Relaxed structures: Ge2TeSe

A uniaxial stress strained Ge2TeSe along [110]. Positive strain is tensile. Indices refer to the conventional cell of the ordered crystal (P4/mmm). On the cubic axes of the simpler crystal in which Se and Te aren't told apart, [110] is of the type <100>. The atoms and the rest of the lattice relaxed, so that the only stress is the imposed one.

Ge2TeSe (P4/mmm), relaxed in SCAN+rVV10 (VASP):
{"group": "P4/mmm", "cell": {"a": 4.076, "c": 5.762}, "sites": [["Ge", "1a", 0, 0, 0], ["Ge", "1d", 0.5, 0.5, 0.5], ["Se", "1b", 0, 0, 0.5], ["Te", "1c", 0.5, 0.5, 0]]}

Ge2TeSe (P4/mmm), -1% uniaxial strain along [110], relaxed in r2SCAN+rVV10 (VASP):
{"group": "Cmmm", "cell": {"a": 5.722, "b": 5.778, "c": 5.782}, "sites": [["Ge", "2b", 0, 0.5, 0], ["Ge", "2d", 0, 0, 0.5], ["Se", "2a", 0, 0, 0], ["Te", "2c", 0, 0.5, 0.5]]}

Ge2TeSe (P4/mmm), -1% uniaxial strain along [110], relaxed in rev-vdW-DF2 (VASP):
{"group": "Cmmm", "cell": {"a": 5.768, "b": 5.825, "c": 5.829}, "sites": [["Ge", "2b", 0, 0.5, 0], ["Ge", "2d", 0, 0, 0.5], ["Se", "2a", 0, 0, 0], ["Te", "2c", 0, 0.5, 0.5]]}

Ge2TeSe (P4/mmm), -1% uniaxial strain along [110], relaxed in LDA (GPAW):
{"group": "Cmmm", "cell": {"a": 5.63, "b": 5.687, "c": 5.694}, "sites": [["Ge", "2b", 0, 0.5, 0], ["Ge", "2d", 0, 0, 0.5], ["Se", "2a", 0, 0, 0], ["Te", "2c", 0, 0.5, 0.5]]}

Ge2TeSe (P4/mmm), -1% uniaxial strain along [110], relaxed in SCAN+rVV10 (VASP):
{"group": "Cmmm", "cell": {"a": 5.706, "b": 5.76, "c": 5.761}, "sites": [["Ge", "2b", 0, 0.5, 0], ["Ge", "2d", 0, 0, 0.5], ["Se", "2a", 0, 0, 0], ["Te", "2c", 0, 0.5, 0.5]]}

Ge2TeSe (P4/mmm), -0.5% uniaxial strain along [110], relaxed in r2SCAN+rVV10 (VASP):
{"group": "Cmmm", "cell": {"a": 5.751, "b": 5.779, "c": 5.782}, "sites": [["Ge", "2b", 0, 0.5, 0], ["Ge", "2d", 0, 0, 0.5], ["Se", "2a", 0, 0, 0], ["Te", "2c", 0, 0.5, 0.5]]}

Ge2TeSe (P4/mmm), -0.5% uniaxial strain along [110], relaxed in rev-vdW-DF2 (VASP):
{"group": "Cmmm", "cell": {"a": 5.797, "b": 5.825, "c": 5.829}, "sites": [["Ge", "2b", 0, 0.5, 0], ["Ge", "2d", 0, 0, 0.5], ["Se", "2a", 0, 0, 0], ["Te", "2c", 0, 0.5, 0.5]]}

Ge2TeSe (P4/mmm), -0.5% uniaxial strain along [110], relaxed in LDA (GPAW):
{"group": "Cmmm", "cell": {"a": 5.659, "b": 5.687, "c": 5.694}, "sites": [["Ge", "2b", 0, 0.5, 0], ["Ge", "2d", 0, 0, 0.5], ["Se", "2a", 0, 0, 0], ["Te", "2c", 0, 0.5, 0.5]]}

Ge2TeSe (P4/mmm), -0.5% uniaxial strain along [110], relaxed in SCAN+rVV10 (VASP):
{"group": "Cmmm", "cell": {"a": 5.735, "b": 5.762, "c": 5.761}, "sites": [["Ge", "2b", 0, 0.5, 0], ["Ge", "2d", 0, 0, 0.5], ["Se", "2a", 0, 0, 0], ["Te", "2c", 0, 0.5, 0.5]]}

Ge2TeSe (P4/mmm), +0.5% uniaxial strain along [110], relaxed in r2SCAN+rVV10 (VASP):
{"group": "Cmmm", "cell": {"a": 5.78, "b": 5.809, "c": 5.782}, "sites": [["Ge", "2a", 0, 0, 0], ["Ge", "2c", 0, 0.5, 0.5], ["Se", "2d", 0, 0, 0.5], ["Te", "2b", 0, 0.5, 0]]}

Ge2TeSe (P4/mmm), +0.5% uniaxial strain along [110], relaxed in rev-vdW-DF2 (VASP):
{"group": "Cmmm", "cell": {"a": 5.827, "b": 5.855, "c": 5.829}, "sites": [["Ge", "2a", 0, 0, 0], ["Ge", "2c", 0, 0.5, 0.5], ["Se", "2d", 0, 0, 0.5], ["Te", "2b", 0, 0.5, 0]]}

Ge2TeSe (P4/mmm), +0.5% uniaxial strain along [110], relaxed in LDA (GPAW):
{"group": "Cmmm", "cell": {"a": 5.688, "b": 5.716, "c": 5.694}, "sites": [["Ge", "2a", 0, 0, 0], ["Ge", "2c", 0, 0.5, 0.5], ["Se", "2d", 0, 0, 0.5], ["Te", "2b", 0, 0.5, 0]]}

Ge2TeSe (P4/mmm), +0.5% uniaxial strain along [110], relaxed in SCAN+rVV10 (VASP):
{"group": "Cmmm", "cell": {"a": 5.766, "b": 5.793, "c": 5.762}, "sites": [["Ge", "2a", 0, 0, 0], ["Ge", "2c", 0, 0.5, 0.5], ["Se", "2d", 0, 0, 0.5], ["Te", "2b", 0, 0.5, 0]]}

Ge2TeSe (P4/mmm), +1% uniaxial strain along [110], relaxed in r2SCAN+rVV10 (VASP):
{"group": "Cmmm", "cell": {"a": 5.78, "b": 5.838, "c": 5.782}, "sites": [["Ge", "2a", 0, 0, 0], ["Ge", "2c", 0, 0.5, 0.5], ["Se", "2d", 0, 0, 0.5], ["Te", "2b", 0, 0.5, 0]]}

Ge2TeSe (P4/mmm), +1% uniaxial strain along [110], relaxed in rev-vdW-DF2 (VASP):
{"group": "Cmmm", "cell": {"a": 5.827, "b": 5.884, "c": 5.829}, "sites": [["Ge", "2a", 0, 0, 0], ["Ge", "2c", 0, 0.5, 0.5], ["Se", "2d", 0, 0, 0.5], ["Te", "2b", 0, 0.5, 0]]}

Ge2TeSe (P4/mmm), +1% uniaxial strain along [110], relaxed in LDA (GPAW):
{"group": "Cmmm", "cell": {"a": 5.689, "b": 5.744, "c": 5.694}, "sites": [["Ge", "2a", 0, 0, 0], ["Ge", "2c", 0, 0.5, 0.5], ["Se", "2d", 0, 0, 0.5], ["Te", "2b", 0, 0.5, 0]]}

Ge2TeSe (P4/mmm), +1% uniaxial strain along [110], relaxed in SCAN+rVV10 (VASP):
{"group": "Cmmm", "cell": {"a": 5.767, "b": 5.821, "c": 5.762}, "sites": [["Ge", "2a", 0, 0, 0], ["Ge", "2c", 0, 0.5, 0.5], ["Se", "2d", 0, 0, 0.5], ["Te", "2b", 0, 0.5, 0]]}

Ge2TeSe (P4/mmm), +1% uniaxial strain along [110], other dimensions held, relaxed in r2SCAN+rVV10 (VASP):
{"group": "Cmmm", "cell": {"a": 5.78, "b": 5.838, "c": 5.78}, "sites": [["Ge", "2a", 0, 0, 0], ["Ge", "2c", 0, 0.5, 0.5], ["Se", "2d", 0, 0, 0.5], ["Te", "2b", 0, 0.5, 0]]}

Ge2TeSe (P4/mmm), +1% uniaxial strain along [110], other dimensions held, relaxed in rev-vdW-DF2 (VASP):
{"group": "Cmmm", "cell": {"a": 5.826, "b": 5.884, "c": 5.83}, "sites": [["Ge", "2a", 0, 0, 0], ["Ge", "2c", 0, 0.5, 0.5], ["Se", "2d", 0, 0, 0.5], ["Te", "2b", 0, 0.5, 0]]}

Ge2TeSe (P4/mmm), +1% uniaxial strain along [110], other dimensions held, relaxed in LDA (GPAW):
{"group": "Cmmm", "cell": {"a": 5.687, "b": 5.744, "c": 5.694}, "sites": [["Ge", "2a", 0, 0, 0], ["Ge", "2c", 0, 0.5, 0.5], ["Se", "2d", 0, 0, 0.5], ["Te", "2b", 0, 0.5, 0]]}

Ge2TeSe (P4/mmm), +1% uniaxial strain along [110], other dimensions held, relaxed in SCAN+rVV10 (VASP):
{"group": "Cmmm", "cell": {"a": 5.764, "b": 5.821, "c": 5.762}, "sites": [["Ge", "2a", 0, 0, 0], ["Ge", "2c", 0, 0.5, 0.5], ["Se", "2d", 0, 0, 0.5], ["Te", "2b", 0, 0.5, 0]]}
